Relaxed structures from a DFT study of the reaction C3H9Si* + H2 → C3H10Si + H* at a full inhibitor layer of chlorotrimethylsilane (bound by SiMe3Cl → SiC3H9* + Cl*; 2.2 per nm²) on bare TiN(100)

They can include metastable forms and reference structures, such as a clean host or a free molecule. Learned potentials proposed many of the starting structures, and made any amorphous part.

A slab (C12Cl4H38N80Si4Ti80), relaxed in r2SCAN+rVV10 with the first 80 atoms held:
218
Lattice="13.3585 0 0 0 13.3585 0 0 0 27.5" pbc="T T F"
N 0 0 6
N 6.679 0 6
Ti 4.676 0.668 6
Ti 11.355 0.668 6
N 2.672 1.336 6
N 9.351 1.336 6
Ti 0.668 2.004 6
Ti 7.347 2.004 6
N 5.343 2.672 6
N 12.023 2.672 6
Ti 3.34 3.34 6
Ti 10.019 3.34 6
N 1.336 4.008 6
N 8.015 4.008 6
Ti 6.011 4.676 6
Ti 12.691 4.676 6
N 4.008 5.343 6
N 10.687 5.343 6
Ti 2.004 6.011 6
Ti 8.683 6.011 6
N 0 6.679 6
N 6.679 6.679 6
Ti 4.676 7.347 6
Ti 11.355 7.347 6
N 2.672 8.015 6
N 9.351 8.015 6
Ti 0.668 8.683 6
Ti 7.347 8.683 6
N 5.343 9.351 6
N 12.023 9.351 6
Ti 3.34 10.019 6
Ti 10.019 10.019 6
N 1.336 10.687 6
N 8.015 10.687 6
Ti 6.011 11.355 6
Ti 12.691 11.355 6
N 4.008 12.023 6
N 10.687 12.023 6
Ti 2.004 12.691 6
Ti 8.683 12.691 6
Ti 0 0 8.112
Ti 6.679 0 8.112
N 4.676 0.668 8.112
N 11.355 0.668 8.112
Ti 2.672 1.336 8.112
Ti 9.351 1.336 8.112
N 0.668 2.004 8.112
N 7.347 2.004 8.112
Ti 5.343 2.672 8.112
Ti 12.023 2.672 8.112
N 3.34 3.34 8.112
N 10.019 3.34 8.112
Ti 1.336 4.008 8.112
Ti 8.015 4.008 8.112
N 6.011 4.676 8.112
N 12.691 4.676 8.112
Ti 4.008 5.343 8.112
Ti 10.687 5.343 8.112
N 2.004 6.011 8.112
N 8.683 6.011 8.112
Ti 0 6.679 8.112
Ti 6.679 6.679 8.112
N 4.676 7.347 8.112
N 11.355 7.347 8.112
Ti 2.672 8.015 8.112
Ti 9.351 8.015 8.112
N 0.668 8.683 8.112
N 7.347 8.683 8.112
Ti 5.343 9.351 8.112
Ti 12.023 9.351 8.112
N 3.34 10.019 8.112
N 10.019 10.019 8.112
Ti 1.336 10.687 8.112
Ti 8.015 10.687 8.112
N 6.011 11.355 8.112
N 12.691 11.355 8.112
Ti 4.008 12.023 8.112
Ti 10.687 12.023 8.112
N 2.004 12.691 8.112
N 8.683 12.691 8.112
Ti 4.655 0.671 10.206
Ti 11.355 0.656 10.23
Ti 0.679 1.968 10.232
Ti 7.368 1.989 10.235
N 5.349 2.678 10.235
N 12.029 2.674 10.247
Ti 3.322 3.331 10.219
Ti 10.005 3.331 10.228
Ti 6.029 4.706 10.225
Ti 12.707 4.706 10.23
Ti 2.004 6.048 10.234
Ti 8.683 6.04 10.241
N 13.354 6.678 10.249
Ti 11.353 7.342 10.229
Ti 4.678 7.352 10.238
Ti 0.681 8.656 10.224
Ti 7.361 8.669 10.227
Ti 3.323 9.995 10.226
Ti 9.988 10.013 10.225
Ti 6.051 11.345 10.224
Ti 12.698 11.384 10.24
N 4.006 12.016 10.235
N 10.689 12.015 10.228
Ti 1.982 12.727 10.222
Ti 8.698 12.699 10.236
N 6.679 0 10.252
N 2.672 1.342 10.265
N 9.359 1.337 10.267
N 1.335 4.011 10.253
N 8.018 4.014 10.252
N 4.007 5.344 10.253
N 10.686 5.34 10.254
N 6.677 6.682 10.254
N 2.678 8.018 10.272
N 9.356 8.018 10.271
N 5.348 9.353 10.256
N 12.024 9.358 10.255
N 1.334 10.689 10.251
N 8.014 10.69 10.255
N 13.353 13.354 10.26
Ti 5.331 2.664 12.217
Ti 12.021 2.66 12.236
Ti 12.018 9.356 12.245
Ti 4.005 12.036 12.211
Ti 6.687 0.005 12.285
N 4.687 0.662 12.284
N 11.375 0.667 12.328
N 3.343 3.36 12.297
N 10.027 3.352 12.322
Ti 1.335 4.007 12.263
Ti 8.008 3.997 12.276
N 6.005 4.646 12.286
N 12.69 4.642 12.298
Ti 4.015 5.345 12.275
Ti 10.694 5.34 12.279
N 2.007 6.006 12.347
N 8.688 6.009 12.348
N 4.682 7.35 12.328
N 11.358 7.353 12.312
Ti 5.327 9.358 12.274
N 3.344 10.039 12.329
N 10.019 10.032 12.335
Ti 1.345 10.683 12.26
N 12.683 11.327 12.331
N 5.975 11.363 12.286
Ti 10.682 12.031 12.269
N 2.022 12.697 12.309
N 8.685 12.707 12.31
N 0.664 2.004 12.376
N 7.335 2.006 12.355
Ti 0.007 6.698 12.402
Ti 6.688 6.691 12.415
N 0.657 8.692 12.361
N 7.339 8.687 12.353
Ti 8.018 10.692 12.395
Ti 2.68 1.351 12.465
Ti 9.354 1.352 12.452
Ti 2.676 8.018 12.485
Ti 9.359 8.023 12.485
Ti 0.003 13.339 12.451
H 10.447 11.711 14.318
H 10.423 12.474 14.317
H 7.369 3.501 14.472
H 10.428 5.658 14.545
H 7.055 0.429 14.608
H 0.78 3.703 14.643
H 4.488 4.025 14.632
H 3.814 5.699 14.596
H 4.885 10.27 14.606
H 5.403 13.066 14.591
H 11.216 4.041 14.717
H 1.961 10.667 14.702
Cl 9.53 1.405 14.795
Cl 3.031 1.532 14.764
Cl 2.771 8.069 14.801
Cl 9.483 8.089 14.799
Si 6.334 5.809 14.913
Si 12.943 5.941 14.909
H 6.09 8.986 14.929
Si 7.209 11.233 14.875
H 2.764 12.255 14.899
C 4.589 5.041 15.025
C 11.239 5.088 15.033
H 12.223 10.341 14.956
C 6.418 12.972 14.991
C 7.541 4.358 15.145
H 8.586 4.667 15.066
Si 0.234 12.507 15.054
C 5.791 10.011 15.175
C 1.923 11.64 15.221
C 0.837 4.576 15.316
H 1.861 4.951 15.311
C 12.474 11.108 15.7
H 6.321 13.235 16.05
H 0.686 1.38 16.119
H 7.435 3.905 16.137
H 4.277 4.969 16.073
H 10.908 5.087 16.078
H 11.539 11.465 16.132
H 12.11 7.9 16.177
H 5.455 9.985 16.217
C 0.044 0.525 16.329
H 12.362 0.863 16.335
H 0.653 4.148 16.309
C 12.951 7.213 16.295
H 0.515 7.792 16.313
H 9.044 10.315 16.335
C 8.396 11.191 16.339
H 2.086 11.372 16.272
H 9.015 12.091 16.343
C 6.462 6.849 16.482
H 7.348 7.484 16.507
H 13.02 10.59 16.495
H 5.577 7.477 16.594
H 0.283 0.152 17.33
H 6.5 6.169 17.34
H 12.838 6.707 17.26
H 7.815 11.186 17.268

A slab (C12Cl4H38N80Si4Ti80), relaxed in r2SCAN+rVV10 with the first 80 atoms held:
218
Lattice="13.3585 0 0 0 13.3585 0 0 0 27.5" pbc="T T F"
N 0 0 6
N 6.679 0 6
Ti 4.676 0.668 6
Ti 11.355 0.668 6
N 2.672 1.336 6
N 9.351 1.336 6
Ti 0.668 2.004 6
Ti 7.347 2.004 6
N 5.343 2.672 6
N 12.023 2.672 6
Ti 3.34 3.34 6
Ti 10.019 3.34 6
N 1.336 4.008 6
N 8.015 4.008 6
Ti 6.011 4.676 6
Ti 12.691 4.676 6
N 4.008 5.343 6
N 10.687 5.343 6
Ti 2.004 6.011 6
Ti 8.683 6.011 6
N 0 6.679 6
N 6.679 6.679 6
Ti 4.676 7.347 6
Ti 11.355 7.347 6
N 2.672 8.015 6
N 9.351 8.015 6
Ti 0.668 8.683 6
Ti 7.347 8.683 6
N 5.343 9.351 6
N 12.023 9.351 6
Ti 3.34 10.019 6
Ti 10.019 10.019 6
N 1.336 10.687 6
N 8.015 10.687 6
Ti 6.011 11.355 6
Ti 12.691 11.355 6
N 4.008 12.023 6
N 10.687 12.023 6
Ti 2.004 12.691 6
Ti 8.683 12.691 6
Ti 0 0 8.112
Ti 6.679 0 8.112
N 4.676 0.668 8.112
N 11.355 0.668 8.112
Ti 2.672 1.336 8.112
Ti 9.351 1.336 8.112
N 0.668 2.004 8.112
N 7.347 2.004 8.112
Ti 5.343 2.672 8.112
Ti 12.023 2.672 8.112
N 3.34 3.34 8.112
N 10.019 3.34 8.112
Ti 1.336 4.008 8.112
Ti 8.015 4.008 8.112
N 6.011 4.676 8.112
N 12.691 4.676 8.112
Ti 4.008 5.343 8.112
Ti 10.687 5.343 8.112
N 2.004 6.011 8.112
N 8.683 6.011 8.112
Ti 0 6.679 8.112
Ti 6.679 6.679 8.112
N 4.676 7.347 8.112
N 11.355 7.347 8.112
Ti 2.672 8.015 8.112
Ti 9.351 8.015 8.112
N 0.668 8.683 8.112
N 7.347 8.683 8.112
Ti 5.343 9.351 8.112
Ti 12.023 9.351 8.112
N 3.34 10.019 8.112
N 10.019 10.019 8.112
Ti 1.336 10.687 8.112
Ti 8.015 10.687 8.112
N 6.011 11.355 8.112
N 12.691 11.355 8.112
Ti 4.008 12.023 8.112
Ti 10.687 12.023 8.112
N 2.004 12.691 8.112
N 8.683 12.691 8.112
Ti 4.656 0.672 10.209
Ti 11.354 0.657 10.232
Ti 0.682 1.971 10.23
Ti 7.369 1.989 10.234
N 5.349 2.678 10.235
N 12.029 2.673 10.246
Ti 3.322 3.33 10.22
Ti 10.006 3.332 10.226
Ti 6.029 4.707 10.225
Ti 12.707 4.705 10.231
Ti 2.004 6.046 10.236
Ti 8.682 6.041 10.242
Ti 11.352 7.342 10.23
Ti 4.679 7.353 10.238
Ti 0.679 8.653 10.223
Ti 7.361 8.669 10.229
Ti 3.326 9.995 10.225
Ti 9.988 10.012 10.229
N 1.334 10.688 10.25
Ti 6.052 11.345 10.226
Ti 12.695 11.381 10.233
N 4.007 12.016 10.236
N 10.687 12.015 10.229
Ti 1.987 12.729 10.221
Ti 8.695 12.7 10.235
N 6.677 0 10.251
N 2.673 1.342 10.264
N 9.359 1.337 10.266
N 1.335 4.011 10.253
N 8.018 4.015 10.251
N 4.007 5.344 10.253
N 10.685 5.341 10.253
N 6.677 6.682 10.255
N 13.353 6.677 10.25
N 2.677 8.017 10.271
N 9.356 8.018 10.273
N 5.348 9.353 10.255
N 12.022 9.356 10.255
N 8.014 10.69 10.255
N 13.355 13.352 10.267
Ti 5.333 2.665 12.217
Ti 12.022 2.654 12.233
Ti 4.003 12.039 12.215
Ti 6.687 0.005 12.284
N 4.685 0.666 12.298
N 11.376 0.665 12.334
N 3.344 3.36 12.298
N 10.028 3.352 12.318
Ti 1.334 4.008 12.266
Ti 8.008 4 12.275
N 6.005 4.648 12.287
N 12.69 4.641 12.295
Ti 4.015 5.345 12.276
Ti 10.693 5.338 12.28
N 2.006 6.006 12.347
N 8.687 6.009 12.349
N 4.681 7.352 12.33
N 11.358 7.352 12.314
Ti 5.327 9.36 12.274
Ti 12.019 9.362 12.253
N 3.344 10.04 12.33
N 10.019 10.034 12.342
Ti 1.348 10.681 12.252
N 12.67 11.322 12.293
N 5.977 11.364 12.289
Ti 10.677 12.039 12.266
N 2.032 12.696 12.308
N 8.685 12.709 12.313
N 0.661 1.999 12.368
N 7.335 2.008 12.353
Ti 0.003 6.696 12.405
Ti 6.687 6.691 12.418
N 0.658 8.691 12.353
N 7.34 8.688 12.355
Ti 8.02 10.692 12.398
Ti 0.019 13.32 12.435
Ti 2.679 1.354 12.465
Ti 9.351 1.356 12.453
Ti 2.673 8.019 12.481
Ti 9.36 8.02 12.488
H 10.384 11.802 14.355
H 10.579 12.539 14.352
H 7.362 3.502 14.468
H 10.422 5.643 14.539
H 7.027 0.427 14.586
H 0.741 3.647 14.589
H 4.466 4.041 14.615
H 3.807 5.722 14.603
H 4.93 10.228 14.593
H 5.392 13.03 14.636
H 11.194 4.019 14.702
H 2.346 10.761 14.747
Cl 9.51 1.437 14.795
Cl 2.924 1.567 14.775
Cl 2.744 8.077 14.801
Cl 9.48 8.074 14.804
Si 6.326 5.809 14.917
Si 12.943 5.904 14.907
H 13.331 9.745 14.859
H 11.716 10.481 14.933
Si 7.232 11.232 14.884
C 4.576 5.051 15.023
C 11.229 5.064 15.021
H 6.148 8.973 14.975
Si 0.291 12.229 14.972
C 6.421 12.963 15.002
C 7.528 4.354 15.148
H 8.574 4.661 15.082
H 1.859 4.874 15.239
C 5.826 9.997 15.189
H 2.807 12.435 15.161
C 0.829 4.516 15.265
C 12.747 10.574 15.281
C 2.066 11.653 15.323
H 7.411 3.894 16.136
H 4.266 4.965 16.07
H 10.899 5.061 16.066
H 6.361 13.242 16.06
H 12.06 0.392 16.161
H 0.354 1.024 16.209
H 5.465 9.996 16.223
C 13.111 0.115 16.28
H 0.669 4.079 16.257
H 12.136 7.801 16.283
H 9.072 10.315 16.337
C 8.427 11.193 16.342
H 9.05 12.091 16.343
C 12.969 7.099 16.36
H 0.539 7.665 16.418
H 12.72 10.382 16.359
H 2.129 11.333 16.37
C 6.457 6.836 16.494
H 7.349 7.461 16.53
H 5.578 7.474 16.609
H 6.483 6.147 17.345
H 12.847 6.532 17.289
H 7.851 11.191 17.274
H 13.243 13.05 17.281

A slab (C12Cl4H36N80Si4Ti80), relaxed in r2SCAN+rVV10 with the first 80 atoms held:
216
Lattice="13.3585 0 0 0 13.3585 0 0 0 27.5" pbc="T T F"
N 0 0 6
N 6.679 0 6
Ti 4.676 0.668 6
Ti 11.355 0.668 6
N 2.672 1.336 6
N 9.351 1.336 6
Ti 0.668 2.004 6
Ti 7.347 2.004 6
N 5.343 2.672 6
N 12.023 2.672 6
Ti 3.34 3.34 6
Ti 10.019 3.34 6
N 1.336 4.008 6
N 8.015 4.008 6
Ti 6.011 4.676 6
Ti 12.691 4.676 6
N 4.008 5.343 6
N 10.687 5.343 6
Ti 2.004 6.011 6
Ti 8.683 6.011 6
N 0 6.679 6
N 6.679 6.679 6
Ti 4.676 7.347 6
Ti 11.355 7.347 6
N 2.672 8.015 6
N 9.351 8.015 6
Ti 0.668 8.683 6
Ti 7.347 8.683 6
N 5.343 9.351 6
N 12.023 9.351 6
Ti 3.34 10.019 6
Ti 10.019 10.019 6
N 1.336 10.687 6
N 8.015 10.687 6
Ti 6.011 11.355 6
Ti 12.691 11.355 6
N 4.008 12.023 6
N 10.687 12.023 6
Ti 2.004 12.691 6
Ti 8.683 12.691 6
Ti 0 0 8.112
Ti 6.679 0 8.112
N 4.676 0.668 8.112
N 11.355 0.668 8.112
Ti 2.672 1.336 8.112
Ti 9.351 1.336 8.112
N 0.668 2.004 8.112
N 7.347 2.004 8.112
Ti 5.343 2.672 8.112
Ti 12.023 2.672 8.112
N 3.34 3.34 8.112
N 10.019 3.34 8.112
Ti 1.336 4.008 8.112
Ti 8.015 4.008 8.112
N 6.011 4.676 8.112
N 12.691 4.676 8.112
Ti 4.008 5.343 8.112
Ti 10.687 5.343 8.112
N 2.004 6.011 8.112
N 8.683 6.011 8.112
Ti 0 6.679 8.112
Ti 6.679 6.679 8.112
N 4.676 7.347 8.112
N 11.355 7.347 8.112
Ti 2.672 8.015 8.112
Ti 9.351 8.015 8.112
N 0.668 8.683 8.112
N 7.347 8.683 8.112
Ti 5.343 9.351 8.112
Ti 12.023 9.351 8.112
N 3.34 10.019 8.112
N 10.019 10.019 8.112
Ti 1.336 10.687 8.112
Ti 8.015 10.687 8.112
N 6.011 11.355 8.112
N 12.691 11.355 8.112
Ti 4.008 12.023 8.112
Ti 10.687 12.023 8.112
N 2.004 12.691 8.112
N 8.683 12.691 8.112
N 6.679 -0.001 10.25
N 13.351 -0.001 10.244
Ti 4.657 0.671 10.209
Ti 11.352 0.665 10.221
Ti 0.685 1.976 10.222
Ti 7.369 1.988 10.234
N 5.349 2.677 10.237
N 12.028 2.678 10.245
Ti 3.323 3.328 10.224
Ti 10.001 3.332 10.227
Ti 6.029 4.704 10.227
Ti 12.707 4.706 10.229
Ti 2.005 6.046 10.235
Ti 8.683 6.041 10.242
N 13.355 6.677 10.248
Ti 11.354 7.34 10.227
Ti 4.679 7.353 10.24
Ti 0.682 8.654 10.223
Ti 7.36 8.672 10.23
N 12.024 9.356 10.249
Ti 3.322 9.996 10.231
Ti 9.985 10.008 10.22
N 1.336 10.688 10.249
Ti 6.055 11.344 10.227
Ti 12.706 11.381 10.23
N 4.007 12.015 10.236
Ti 1.987 12.725 10.218
Ti 8.694 12.699 10.238
N 2.674 1.34 10.264
N 9.357 1.336 10.267
N 1.337 4.012 10.252
N 8.016 4.015 10.251
N 4.007 5.343 10.253
N 10.685 5.34 10.253
N 6.677 6.682 10.255
N 2.679 8.018 10.274
N 9.355 8.017 10.272
N 5.347 9.354 10.258
N 8.015 10.69 10.258
N 10.691 12.016 10.255
Ti 5.327 2.666 12.219
Ti 12.014 2.673 12.231
Ti 12.015 9.351 12.234
Ti 4.005 12.037 12.211
Ti 6.688 0.007 12.283
N 4.687 0.664 12.291
N 11.364 0.673 12.311
N 7.336 2.007 12.349
N 3.344 3.35 12.32
N 10.027 3.352 12.324
Ti 1.339 3.999 12.262
Ti 8.012 3.995 12.275
N 6.005 4.645 12.287
N 12.691 4.644 12.3
Ti 4.014 5.346 12.275
Ti 10.694 5.345 12.278
N 2.008 6.006 12.347
N 8.688 6.009 12.349
N 4.682 7.351 12.331
N 11.358 7.354 12.311
Ti 5.33 9.36 12.281
N 3.342 10.043 12.337
N 10.025 10.036 12.335
Ti 1.337 10.685 12.262
N 12.69 11.325 12.302
N 5.979 11.366 12.284
Ti 10.696 12.024 12.274
N 2.012 12.691 12.324
N 8.696 12.7 12.331
Ti 0.005 0.021 12.388
N 0.663 2.009 12.365
Ti 0.009 6.693 12.4
Ti 6.686 6.69 12.415
N 0.655 8.691 12.357
N 7.341 8.686 12.352
Ti 8.029 10.698 12.408
Ti 2.683 1.337 12.477
Ti 9.365 1.339 12.466
Ti 2.677 8.019 12.49
Ti 9.356 8.021 12.484
H 7.394 3.512 14.469
H 10.424 5.655 14.541
H 4.823 10.265 14.538
H 7.033 0.387 14.577
H 3.801 5.634 14.568
H 1.018 10.458 14.627
H 5.372 13.043 14.608
H 0.791 3.725 14.673
H 4.509 3.981 14.692
H 11.225 4.048 14.729
H 10.552 12.143 14.691
Cl 2.936 1.358 14.788
Cl 9.499 1.391 14.792
Cl 2.769 8.068 14.803
Cl 9.473 8.086 14.798
H 6.009 8.958 14.849
H 11.491 10.622 14.805
Si 6.326 5.807 14.911
Si 12.94 5.956 14.909
Si 7.164 11.193 14.885
Si 13.067 12.631 14.906
C 4.589 5.017 15.035
C 11.238 5.098 15.036
C 6.394 12.944 14.988
H 8.586 4.687 15.093
C 5.718 9.983 15.111
C 11.442 11.664 15.135
C 7.544 4.366 15.151
H 2.072 11.799 15.167
C 0.832 4.599 15.347
C 1.075 11.361 15.262
H 1.853 4.979 15.358
H 6.327 13.233 16.043
H 12.173 1.227 16.13
H 7.423 3.903 16.137
H 4.269 5 16.083
H 10.905 5.104 16.08
H 12.113 7.964 16.105
H 5.362 9.926 16.145
C 13.059 0.598 16.243
H 0.589 1.227 16.2
H 11.191 11.624 16.2
H 0.63 4.173 16.337
C 12.935 7.261 16.266
H 0.512 7.817 16.298
H 0.993 10.95 16.275
H 8.887 10.225 16.446
C 8.243 11.103 16.425
C 6.448 6.859 16.473
H 7.321 7.512 16.487
H 8.866 11.997 16.495
H 5.551 7.469 16.588
H 13.012 0.132 17.234
H 12.778 6.786 17.241
H 6.507 6.186 17.336
H 7.59 11.08 17.304

A slab (C9Cl4H28N80Si3Ti80), relaxed in r2SCAN+rVV10 with the first 80 atoms held:
204
Lattice="13.3585 0 0 0 13.3585 0 0 0 27.5" pbc="T T F"
N 0 0 6
N 6.679 0 6
Ti 4.676 0.668 6
Ti 11.355 0.668 6
N 2.672 1.336 6
N 9.351 1.336 6
Ti 0.668 2.004 6
Ti 7.347 2.004 6
N 5.343 2.672 6
N 12.023 2.672 6
Ti 3.34 3.34 6
Ti 10.019 3.34 6
N 1.336 4.008 6
N 8.015 4.008 6
Ti 6.011 4.676 6
Ti 12.691 4.676 6
N 4.008 5.343 6
N 10.687 5.343 6
Ti 2.004 6.011 6
Ti 8.683 6.011 6
N 0 6.679 6
N 6.679 6.679 6
Ti 4.676 7.347 6
Ti 11.355 7.347 6
N 2.672 8.015 6
N 9.351 8.015 6
Ti 0.668 8.683 6
Ti 7.347 8.683 6
N 5.343 9.351 6
N 12.023 9.351 6
Ti 3.34 10.019 6
Ti 10.019 10.019 6
N 1.336 10.687 6
N 8.015 10.687 6
Ti 6.011 11.355 6
Ti 12.691 11.355 6
N 4.008 12.023 6
N 10.687 12.023 6
Ti 2.004 12.691 6
Ti 8.683 12.691 6
Ti 0 0 8.112
Ti 6.679 0 8.112
N 4.676 0.668 8.112
N 11.355 0.668 8.112
Ti 2.672 1.336 8.112
Ti 9.351 1.336 8.112
N 0.668 2.004 8.112
N 7.347 2.004 8.112
Ti 5.343 2.672 8.112
Ti 12.023 2.672 8.112
N 3.34 3.34 8.112
N 10.019 3.34 8.112
Ti 1.336 4.008 8.112
Ti 8.015 4.008 8.112
N 6.011 4.676 8.112
N 12.691 4.676 8.112
Ti 4.008 5.343 8.112
Ti 10.687 5.343 8.112
N 2.004 6.011 8.112
N 8.683 6.011 8.112
Ti 0 6.679 8.112
Ti 6.679 6.679 8.112
N 4.676 7.347 8.112
N 11.355 7.347 8.112
Ti 2.672 8.015 8.112
Ti 9.351 8.015 8.112
N 0.668 8.683 8.112
N 7.347 8.683 8.112
Ti 5.343 9.351 8.112
Ti 12.023 9.351 8.112
N 3.34 10.019 8.112
N 10.019 10.019 8.112
Ti 1.336 10.687 8.112
Ti 8.015 10.687 8.112
N 6.011 11.355 8.112
N 12.691 11.355 8.112
Ti 4.008 12.023 8.112
Ti 10.687 12.023 8.112
N 2.004 12.691 8.112
N 8.683 12.691 8.112
Ti 11.328 0.643 10.221
Ti 4.647 0.676 10.205
Ti 0.69 1.983 10.24
Ti 7.373 1.99 10.222
N 5.35 2.678 10.237
N 12.029 2.669 10.242
Ti 3.323 3.336 10.221
Ti 10.008 3.324 10.226
N 8.017 4.013 10.25
Ti 6.027 4.708 10.227
Ti 12.708 4.708 10.226
Ti 2.002 6.04 10.241
Ti 8.685 6.036 10.233
N 6.676 6.677 10.248
Ti 11.352 7.348 10.238
Ti 4.675 7.353 10.233
Ti 7.366 8.648 10.219
Ti 0.683 8.67 10.221
Ti 3.309 10.005 10.216
Ti 10.013 10.024 10.225
N 8.015 10.686 10.248
Ti 6.019 11.352 10.235
Ti 12.698 11.359 10.244
N 4.009 12.015 10.245
N 10.691 12.013 10.223
Ti 2.005 12.692 10.237
Ti 8.718 12.709 10.216
N 6.68 13.357 10.241
N 2.671 1.337 10.263
N 9.355 1.337 10.267
N 1.336 4.013 10.251
N 4.007 5.344 10.254
N 10.687 5.34 10.253
N 13.356 6.682 10.257
N 2.676 8.017 10.272
N 9.358 8.019 10.27
N 5.346 9.353 10.251
N 12.028 9.352 10.261
N 1.328 10.692 10.259
N 13.354 13.356 10.266
Ti 6.688 0 12.23
Ti 5.335 2.669 12.219
Ti 12.011 2.667 12.22
Ti 5.336 9.358 12.245
Ti 8.011 10.678 12.243
Ti 4.02 12.034 12.24
N 4.702 0.662 12.305
N 11.356 0.668 12.323
N 7.333 2.005 12.335
N 10.025 3.344 12.318
N 3.35 3.356 12.309
Ti 1.334 3.996 12.275
Ti 8.013 3.997 12.262
N 6.012 4.642 12.299
N 12.685 4.642 12.286
Ti 4.019 5.346 12.28
Ti 10.692 5.346 12.278
N 2.009 6.008 12.348
N 8.689 6.007 12.349
N 11.36 7.348 12.329
N 4.679 7.356 12.314
Ti 12.014 9.355 12.27
N 3.349 10.04 12.339
N 10.016 10.021 12.295
N 12.661 11.352 12.313
N 2.028 12.711 12.315
N 8.668 12.688 12.317
Ti 0.008 13.355 12.317
N 0.662 2.005 12.355
Ti 0.007 6.688 12.419
Ti 6.69 6.696 12.396
N 0.66 8.687 12.356
N 7.337 8.69 12.354
Ti 1.356 10.68 12.39
N 6.015 11.357 12.39
Ti 10.672 12.016 12.419
Ti 2.691 1.341 12.457
Ti 9.351 1.344 12.505
Ti 2.677 8.015 12.483
Ti 9.358 8.019 12.493
H 10.548 11.883 14.135
H 0.695 3.47 14.45
H 0.507 0.52 14.528
H 3.723 5.658 14.533
H 10.467 5.676 14.559
H 7.478 3.761 14.676
H 11.126 4 14.657
H 4.537 4.058 14.728
H 12.258 13.024 14.665
Cl 2.961 1.43 14.772
Cl 9.348 1.438 14.795
Cl 2.772 8.068 14.796
Cl 9.479 8.165 14.791
Si 12.995 5.778 14.912
Si 6.24 5.977 14.904
H 11.917 10.248 14.923
Si 0.795 11.348 14.897
C 11.238 5.029 15.014
C 4.543 5.11 15.028
C 13.304 13.05 14.99
C 0.837 4.32 15.139
H 1.882 4.635 15.098
H 13.233 9.067 15.225
C 7.5 4.635 15.349
H 8.516 5.03 15.365
C 12.874 10.076 15.433
H 2.971 12.16 15.8
H 13.27 0.005 16.04
H 0.703 3.851 16.121
H 10.917 5.003 16.061
H 4.21 5.118 16.073
H 5.426 7.998 16.089
C 2.246 11.398 16.092
H 2.747 10.432 16.151
H 7.301 4.206 16.338
C 6.241 7.289 16.25
H 7.182 7.838 16.279
C 13.128 6.775 16.505
H 12.655 10.131 16.505
H 0.708 7.322 16.593
H 12.303 7.484 16.591
H 1.881 11.662 17.091
H 6.083 6.818 17.227
H 13.057 6.073 17.343
